Relaxed structures: Fm-3m CaO(100) on F-43m AgI(110)

8 cells of CaO(100) on 3 of AgI(110), with [011] along [001]; the film is strained by +1.9% and −3.9% in the plane and +0.6% along its normal. The learned potential PET-MAD placed the film on the substrate, for up to three pairs of terminations. DFT then relaxed up to 6 Å on each side of the interface, with the rest of the substrate held and the rest of the film rigid, and the same atoms of each slab alone.

The interface (24 Ag, 64 Ca, 24 I and 64 O atoms), relaxed in r2SCAN+rVV10:
176
Lattice="0 6.5123 0 -13.8147 0 0 0 0 50.4" pbc="T T F"
I -9.605 1.716 7.317
I -5 1.716 7.317
I -0.395 1.716 7.317
Ag -11.945 2.559 8.647
Ag -7.34 2.559 8.647
Ag -2.736 2.559 8.647
Ag -13.541 0.201 9.544
Ag -8.937 0.201 9.544
Ag -4.332 0.201 9.544
I -11.331 5.031 9.824
I -6.726 5.031 9.824
I -2.121 5.031 9.824
I -9.21 1.628 12.023
I -4.605 1.628 12.023
I 0 1.628 12.023
Ag -11.512 3.256 12.023
Ag -6.907 3.256 12.023
Ag -2.302 3.256 12.023
Ag -9.21 0 14.325
Ag -4.605 0 14.325
Ag 0 0 14.325
I -11.512 4.884 14.325
I -6.907 4.884 14.325
I -2.302 4.884 14.325
I -9.21 1.628 16.628
I -4.605 1.628 16.628
I 0 1.628 16.628
Ag -11.512 3.256 16.628
Ag -6.907 3.256 16.628
Ag -2.302 3.256 16.628
Ag -9.21 0 18.93
Ag -4.605 0 18.93
Ag 0 0 18.93
I -11.512 4.884 18.93
I -6.907 4.884 18.93
I -2.302 4.884 18.93
Ag -11.518 2.958 20.908
Ag -7.038 3.119 21.146
Ag -2.189 3.097 21.123
I -4.615 1.674 21.216
I -13.784 1.424 21.404
I -9.249 1.429 21.407
Ag -4.592 5.729 22.668
I -11.518 4.688 23.188
I -7.151 5.029 23.211
I -2.044 4.998 23.204
Ag -13.317 0.327 23.96
Ag -9.753 0.347 23.959
O -13.277 0.471 26.161
O -9.81 0.472 26.161
Ca -8.025 2.117 26.295
Ca -4.638 2.081 26.334
Ca -1.249 2.118 26.29
Ca -11.544 2.165 26.257
Ca -11.543 5.285 26.3
Ca -8.02 5.306 26.315
Ca -4.638 5.332 26.294
Ca -1.254 5.306 26.316
O -6.36 0.461 26.393
O -2.915 0.461 26.389
O -13.291 3.71 26.411
O -9.796 3.71 26.412
O -6.34 3.695 26.44
O -2.936 3.696 26.437
O -11.544 2.062 28.643
Ca -13.278 0.46 28.683
Ca -9.81 0.46 28.683
Ca -6.356 0.455 28.702
Ca -2.918 0.455 28.701
O -8.107 2.071 28.684
O -4.637 2.08 28.72
O -1.167 2.071 28.681
Ca -13.282 3.71 28.696
Ca -9.807 3.711 28.697
Ca -6.351 3.711 28.719
Ca -2.922 3.711 28.718
O -4.637 5.341 28.709
O -11.544 5.366 28.663
O -8.107 5.353 28.692
O -1.168 5.353 28.692
O -13.271 0.456 31.095
O -9.817 0.456 31.095
O -6.364 0.456 31.095
O -2.91 0.456 31.095
Ca -11.544 2.084 31.095
Ca -8.091 2.084 31.095
Ca -4.637 2.084 31.095
Ca -1.183 2.084 31.095
O -13.271 3.712 31.095
O -9.817 3.712 31.095
O -6.364 3.712 31.095
O -2.91 3.712 31.095
Ca -11.544 5.34 31.095
Ca -8.091 5.34 31.095
Ca -4.637 5.34 31.095
Ca -1.183 5.34 31.095
Ca -13.271 0.456 33.506
Ca -9.817 0.456 33.506
Ca -6.364 0.456 33.506
Ca -2.91 0.456 33.506
O -11.544 2.084 33.506
O -8.091 2.084 33.506
O -4.637 2.084 33.506
O -1.183 2.084 33.506
Ca -13.271 3.712 33.506
Ca -9.817 3.712 33.506
Ca -6.364 3.712 33.506
Ca -2.91 3.712 33.506
O -11.544 5.34 33.506
O -8.091 5.34 33.506
O -4.637 5.34 33.506
O -1.183 5.34 33.506
O -13.271 0.456 35.918
O -9.817 0.456 35.918
O -6.364 0.456 35.918
O -2.91 0.456 35.918
Ca -11.544 2.084 35.918
Ca -8.091 2.084 35.918
Ca -4.637 2.084 35.918
Ca -1.183 2.084 35.918
O -13.271 3.712 35.918
O -9.817 3.712 35.918
O -6.364 3.712 35.918
O -2.91 3.712 35.918
Ca -11.544 5.34 35.918
Ca -8.091 5.34 35.918
Ca -4.637 5.34 35.918
Ca -1.183 5.34 35.918
Ca -13.271 0.456 38.33
Ca -9.817 0.456 38.33
Ca -6.364 0.456 38.33
Ca -2.91 0.456 38.33
O -11.544 2.084 38.33
O -8.091 2.084 38.33
O -4.637 2.084 38.33
O -1.183 2.084 38.33
Ca -13.271 3.712 38.33
Ca -9.817 3.712 38.33
Ca -6.364 3.712 38.33
Ca -2.91 3.712 38.33
O -11.544 5.34 38.33
O -8.091 5.34 38.33
O -4.637 5.34 38.33
O -1.183 5.34 38.33
O -13.272 0.456 40.717
O -9.818 0.456 40.717
O -6.364 0.456 40.717
O -2.911 0.456 40.717
Ca -11.544 2.083 40.729
Ca -8.091 2.083 40.729
Ca -4.637 2.083 40.729
Ca -1.183 2.083 40.729
O -13.272 3.713 40.717
O -9.818 3.713 40.717
O -6.364 3.713 40.717
O -2.911 3.713 40.717
Ca -11.544 5.339 40.729
Ca -8.091 5.339 40.729
Ca -4.637 5.339 40.729
Ca -1.183 5.339 40.729
Ca -13.27 0.453 43.107
Ca -9.817 0.453 43.107
Ca -6.363 0.453 43.107
Ca -2.909 0.453 43.107
O -11.545 2.082 43.072
O -8.091 2.082 43.072
O -4.637 2.082 43.072
O -1.184 2.082 43.072
Ca -13.27 3.709 43.107
Ca -9.817 3.709 43.107
Ca -6.363 3.709 43.107
Ca -2.909 3.709 43.107
O -11.545 5.338 43.072
O -8.091 5.338 43.072
O -4.637 5.338 43.072
O -1.184 5.338 43.072

The strained slab of Fm-3m CaO(100) alone (64 Ca and 64 O atoms), relaxed in r2SCAN+rVV10:
128
Lattice="0 6.5123 0 -13.8147 0 0 0 0 30.24" pbc="T T F"
Ca -11.545 2.085 6.735
Ca -8.091 2.085 6.735
Ca -4.637 2.085 6.735
Ca -1.184 2.085 6.735
Ca -11.545 5.341 6.735
Ca -8.091 5.341 6.735
Ca -4.637 5.341 6.735
Ca -1.184 5.341 6.735
O -13.272 0.457 6.758
O -9.818 0.457 6.758
O -6.364 0.457 6.758
O -2.911 0.457 6.758
O -13.272 3.713 6.758
O -9.818 3.713 6.758
O -6.364 3.713 6.758
O -2.911 3.713 6.758
Ca -13.272 0.457 9.107
Ca -9.818 0.457 9.107
Ca -6.364 0.457 9.107
Ca -2.911 0.457 9.107
O -11.545 2.085 9.097
O -8.091 2.085 9.097
O -4.638 2.085 9.097
O -1.184 2.085 9.097
Ca -13.272 3.713 9.107
Ca -9.818 3.713 9.107
Ca -6.364 3.713 9.107
Ca -2.911 3.713 9.107
O -11.545 5.341 9.097
O -8.091 5.341 9.097
O -4.638 5.341 9.097
O -1.184 5.341 9.097
O -13.272 0.458 11.503
O -9.818 0.458 11.503
O -6.364 0.458 11.503
O -2.911 0.458 11.503
Ca -11.545 2.086 11.503
Ca -8.091 2.086 11.503
Ca -4.637 2.086 11.503
Ca -1.184 2.086 11.503
O -13.272 3.714 11.503
O -9.818 3.714 11.503
O -6.364 3.714 11.503
O -2.911 3.714 11.503
Ca -11.545 5.342 11.503
Ca -8.091 5.342 11.503
Ca -4.637 5.342 11.503
Ca -1.184 5.342 11.503
Ca -13.272 0.458 13.915
Ca -9.818 0.458 13.915
Ca -6.364 0.458 13.915
Ca -2.911 0.458 13.915
O -11.545 2.086 13.915
O -8.091 2.086 13.915
O -4.637 2.086 13.915
O -1.184 2.086 13.915
Ca -13.272 3.714 13.915
Ca -9.818 3.714 13.915
Ca -6.364 3.714 13.915
Ca -2.911 3.714 13.915
O -11.545 5.342 13.915
O -8.091 5.342 13.915
O -4.637 5.342 13.915
O -1.184 5.342 13.915
O -13.272 0.458 16.326
O -9.818 0.458 16.326
O -6.364 0.458 16.326
O -2.911 0.458 16.326
Ca -11.545 2.086 16.326
Ca -8.091 2.086 16.326
Ca -4.637 2.086 16.326
Ca -1.184 2.086 16.326
O -13.272 3.714 16.326
O -9.818 3.714 16.326
O -6.364 3.714 16.326
O -2.911 3.714 16.326
Ca -11.545 5.342 16.326
Ca -8.091 5.342 16.326
Ca -4.637 5.342 16.326
Ca -1.184 5.342 16.326
Ca -13.272 0.458 18.738
Ca -9.818 0.458 18.738
Ca -6.364 0.458 18.738
Ca -2.911 0.458 18.738
O -11.545 2.086 18.738
O -8.091 2.086 18.738
O -4.637 2.086 18.738
O -1.184 2.086 18.738
Ca -13.272 3.714 18.738
Ca -9.818 3.714 18.738
Ca -6.364 3.714 18.738
Ca -2.911 3.714 18.738
O -11.545 5.342 18.738
O -8.091 5.342 18.738
O -4.637 5.342 18.738
O -1.184 5.342 18.738
O -13.272 0.458 21.125
O -9.819 0.458 21.125
O -6.365 0.458 21.125
O -2.911 0.458 21.125
Ca -11.545 2.085 21.137
Ca -8.091 2.085 21.137
Ca -4.637 2.085 21.137
Ca -1.184 2.085 21.137
O -13.272 3.714 21.125
O -9.819 3.714 21.125
O -6.365 3.714 21.125
O -2.911 3.714 21.125
Ca -11.545 5.341 21.137
Ca -8.091 5.341 21.137
Ca -4.637 5.341 21.137
Ca -1.184 5.341 21.137
Ca -13.271 0.455 23.516
Ca -9.817 0.455 23.516
Ca -6.364 0.455 23.516
Ca -2.91 0.455 23.516
O -11.545 2.083 23.48
O -8.091 2.083 23.48
O -4.638 2.083 23.48
O -1.184 2.083 23.48
Ca -13.271 3.711 23.516
Ca -9.817 3.711 23.516
Ca -6.364 3.711 23.516
Ca -2.91 3.711 23.516
O -11.545 5.34 23.48
O -8.091 5.34 23.48
O -4.638 5.34 23.48
O -1.184 5.34 23.48
